Relaxed structures: Pbcm TlF(100) on P42/mnm TiO2(100)

3 cells of TlF(100) on 6 of TiO2(100), with [010] along [01-1]; the film is strained by +5.0% and −4.3% in the plane and +0.1% along its normal. The learned potential PET-MAD placed the film on the substrate, for up to three pairs of terminations. DFT then relaxed up to 6 Å on each side of the interface, with the rest of the substrate held and the rest of the film rigid, and the same atoms of each slab alone.

The interface (36 F, 96 O, 48 Ti and 36 Tl atoms), relaxed in r2SCAN+rVV10:
216
Lattice="2.9574 4.5875 0 -11.8296 9.175 0 0 0 50.4" pbc="T T F"
O -0.002 1.715 7.166
O -5.917 6.302 7.166
O -2.959 6.302 7.166
O -0.002 6.302 7.166
O -8.874 10.89 7.166
O -5.917 10.89 7.166
Ti -1.482 2.211 8.141
Ti -7.397 6.798 8.141
Ti -4.44 6.798 8.141
Ti -1.482 6.798 8.141
Ti -10.354 11.386 8.141
Ti -7.397 11.386 8.141
O -2.955 3.413 8.923
O 0.003 3.413 8.923
O -8.869 8 8.923
O -5.912 8 8.923
O -2.955 8 8.923
O -8.869 12.588 8.923
O -4.435 5.592 9.51
O -1.478 5.592 9.51
O 1.48 5.592 9.51
O -10.35 10.18 9.51
O -7.392 10.18 9.51
O -4.435 10.18 9.51
Ti -2.967 4.555 10.383
Ti -0.01 4.555 10.383
Ti -8.882 9.142 10.383
Ti -5.925 9.142 10.383
Ti -2.967 9.142 10.383
Ti -8.882 13.73 10.383
O -4.437 3.74 11.278
O -1.479 3.74 11.278
O 1.478 3.74 11.278
O -10.352 8.327 11.278
O -7.394 8.327 11.278
O -4.437 8.327 11.278
O 0 1.45 11.792
O -5.914 6.037 11.792
O -2.957 6.037 11.792
O 0 6.037 11.792
O -8.872 10.625 11.792
O -5.914 10.625 11.792
Ti -1.479 2.294 12.696
Ti 1.479 2.294 12.696
Ti -7.393 6.881 12.696
Ti -4.436 6.881 12.696
Ti -1.479 6.881 12.696
Ti -7.393 11.469 12.696
O -2.957 3.192 13.595
O 0 3.192 13.595
O -8.872 7.779 13.595
O -5.915 7.779 13.595
O -2.957 7.779 13.595
O -8.872 12.367 13.595
O -4.436 5.485 14.092
O -1.479 5.485 14.092
O 1.479 5.485 14.092
O -10.351 10.073 14.092
O -7.394 10.073 14.092
O -4.436 10.073 14.092
Ti 0 0 14.99
Ti -5.915 4.588 14.99
Ti -2.957 4.588 14.99
Ti 0 4.588 14.99
Ti -8.872 9.175 14.99
Ti -5.915 9.175 14.99
O -4.436 3.689 15.888
O -1.479 3.689 15.888
O 1.479 3.69 15.888
O -10.351 8.277 15.888
O -7.393 8.277 15.888
O -4.436 8.277 15.888
O 0 1.396 16.386
O -5.915 5.983 16.386
O -2.957 5.983 16.386
O 0 5.983 16.386
O -8.872 10.571 16.386
O -5.915 10.571 16.386
Ti -1.479 2.294 17.284
Ti 1.479 2.294 17.284
Ti -7.393 6.881 17.284
Ti -4.436 6.881 17.284
Ti -1.479 6.881 17.284
Ti -7.393 11.469 17.284
O -2.957 3.192 18.182
O 0 3.192 18.182
O -8.872 7.779 18.182
O -5.915 7.779 18.182
O -2.957 7.779 18.182
O -8.872 12.367 18.182
O -4.436 5.485 18.68
O -1.479 5.485 18.68
O 1.479 5.485 18.68
O -10.351 10.073 18.68
O -7.394 10.073 18.68
O -4.436 10.073 18.68
Ti 0 0 19.578
Ti -5.915 4.588 19.578
Ti -2.957 4.588 19.578
Ti 0 4.588 19.578
Ti -8.872 9.175 19.578
Ti -5.915 9.175 19.578
O -4.436 3.73 20.479
O -1.48 3.728 20.476
O 1.479 3.728 20.471
O -10.349 8.318 20.474
O -7.392 8.32 20.477
O -4.435 8.32 20.477
O -0.003 1.43 21.001
O -5.914 6.025 20.998
O -2.955 6.021 21.002
O -0.001 6.016 21.007
O -8.869 10.608 20.996
O -5.911 10.611 20.998
Ti -1.477 2.264 21.898
Ti -1.479 6.848 21.901
Ti -7.392 6.859 21.893
Ti -4.437 6.852 21.894
Ti -10.349 11.439 21.889
Ti -7.39 11.443 21.89
O 0.002 3.305 22.74
O -8.867 12.48 22.74
O -2.961 3.299 22.756
O -8.87 7.894 22.753
O -5.911 7.894 22.757
O -2.956 7.887 22.761
O -4.436 5.691 23.341
O -10.346 10.286 23.341
O -7.39 10.29 23.348
O -4.432 10.287 23.344
O -1.482 5.693 23.364
O 1.483 5.697 23.36
Ti -2.948 4.499 24.139
Ti 0.01 4.491 24.138
Ti -8.873 9.101 24.133
Ti -5.916 9.104 24.133
Ti -2.955 9.1 24.131
Ti -8.869 13.675 24.127
O -1.468 3.939 25.079
O 1.491 3.938 25.072
O -4.435 4.014 25.116
O -10.349 8.584 25.101
O -7.396 8.585 25.101
O -4.438 8.602 25.108
Tl -10.269 10.817 27.838
Tl 0.964 5.518 27.916
Tl -6.871 11.488 27.851
Tl -2.397 4.796 28.035
Tl -6.298 7.715 27.971
Tl -2.954 8.398 28.058
F -0.593 2.901 28.644
F -8.559 8.914 28.636
F -8.669 13.379 28.573
F -4.711 10.289 28.698
F -4.624 5.847 28.812
F -0.672 7.358 28.804
F -10.101 11.096 30.224
F 0.845 5.155 30.286
F -7.076 11.221 30.256
F -2.194 5.033 30.433
F -6.165 8.043 30.385
F -3.11 8.145 30.482
Tl -8.391 9.229 31.046
Tl -8.772 13.11 30.991
Tl -0.451 3.115 31.059
Tl -4.868 10.076 31.106
Tl -4.45 6.16 31.206
Tl -0.866 7.016 31.198
Tl -2.373 4.72 34.003
Tl 0.996 5.397 34.001
Tl -6.316 7.778 34.003
Tl -2.947 8.455 34.001
Tl -10.26 10.836 34.003
Tl -6.89 11.514 34.001
F -0.638 2.841 34.756
F -4.581 5.899 34.756
F -0.74 7.272 34.755
F -8.524 8.957 34.756
F -4.684 10.33 34.755
F -8.627 13.389 34.755
F -2.215 4.982 36.414
F 0.84 5.141 36.414
F -6.158 8.041 36.414
F -3.103 8.199 36.414
F -10.101 11.099 36.414
F -7.046 11.257 36.414
Tl -0.479 3.106 37.168
Tl -4.423 6.164 37.168
Tl -0.895 7.02 37.168
Tl -8.366 9.223 37.168
Tl -4.838 10.078 37.168
Tl -8.781 13.136 37.168
Tl -2.371 4.717 40.081
Tl 0.997 5.408 40.083
Tl -6.314 7.775 40.081
Tl -2.947 8.466 40.083
Tl -10.257 10.833 40.081
Tl -6.89 11.524 40.083
F -0.639 2.837 40.838
F -4.582 5.895 40.838
F -0.736 7.29 40.841
F -8.526 8.954 40.838
F -4.679 10.348 40.841
F -8.622 13.406 40.841
F -2.215 4.987 42.491
F 0.833 5.137 42.493
F -6.158 8.046 42.491
F -3.11 8.195 42.493
F -10.102 11.104 42.491
F -7.053 11.254 42.493
Tl -0.482 3.117 43.255
Tl -4.425 6.176 43.255
Tl -0.905 7.006 43.257
Tl -8.369 9.234 43.255
Tl -4.848 10.065 43.257
Tl -8.791 13.123 43.257

The strained slab of Pbcm TlF(100) alone (36 F and 36 Tl atoms), relaxed in r2SCAN+rVV10:
72
Lattice="2.9574 4.5875 0 -11.8296 9.175 0 0 0 28.8" pbc="T T F"
Tl -2.379 4.692 6.742
Tl 1 5.393 6.746
Tl -6.322 7.75 6.743
Tl -2.943 8.453 6.742
Tl -10.264 10.807 6.745
Tl -6.886 11.511 6.742
F -0.641 2.824 7.51
F -4.584 5.883 7.509
F -0.736 7.262 7.509
F -8.529 8.94 7.512
F -4.681 10.319 7.507
F -8.622 13.376 7.51
F -2.21 4.98 9.137
F 0.836 5.107 9.142
F -6.154 8.039 9.139
F -3.109 8.165 9.137
F -10.096 11.096 9.142
F -7.051 11.224 9.138
Tl -0.482 3.099 9.91
Tl -4.425 6.157 9.908
Tl -0.894 6.988 9.908
Tl -8.367 9.217 9.911
Tl -4.836 10.047 9.908
Tl -8.778 13.104 9.912
Tl -2.37 4.705 12.822
Tl 1 5.383 12.82
Tl -6.313 7.764 12.822
Tl -2.943 8.441 12.82
Tl -10.256 10.822 12.822
Tl -6.886 11.499 12.82
F -0.634 2.827 13.575
F -4.577 5.885 13.575
F -0.737 7.258 13.574
F -8.521 8.943 13.575
F -4.68 10.316 13.574
F -8.623 13.375 13.574
F -2.211 4.968 15.233
F 0.844 5.127 15.233
F -6.154 8.027 15.233
F -3.099 8.185 15.233
F -10.098 11.085 15.233
F -7.042 11.243 15.233
Tl -0.476 3.092 15.988
Tl -4.419 6.15 15.988
Tl -0.891 7.006 15.987
Tl -8.362 9.208 15.988
Tl -4.834 10.064 15.987
Tl -8.777 13.122 15.987
Tl -2.367 4.703 18.9
Tl 1 5.394 18.902
Tl -6.31 7.761 18.9
Tl -2.943 8.452 18.902
Tl -10.254 10.819 18.9
Tl -6.886 11.51 18.902
F -0.636 2.823 19.658
F -4.579 5.881 19.658
F -0.732 7.275 19.661
F -8.522 8.939 19.658
F -4.676 10.334 19.661
F -8.619 13.392 19.661
F -2.212 4.973 21.311
F 0.837 5.123 21.313
F -6.155 8.032 21.311
F -3.106 8.181 21.313
F -10.098 11.09 21.311
F -7.05 11.239 21.313
Tl -0.479 3.103 22.075
Tl -4.422 6.162 22.075
Tl -0.901 6.992 22.076
Tl -8.365 9.22 22.075
Tl -4.844 10.051 22.076
Tl -8.787 13.109 22.076
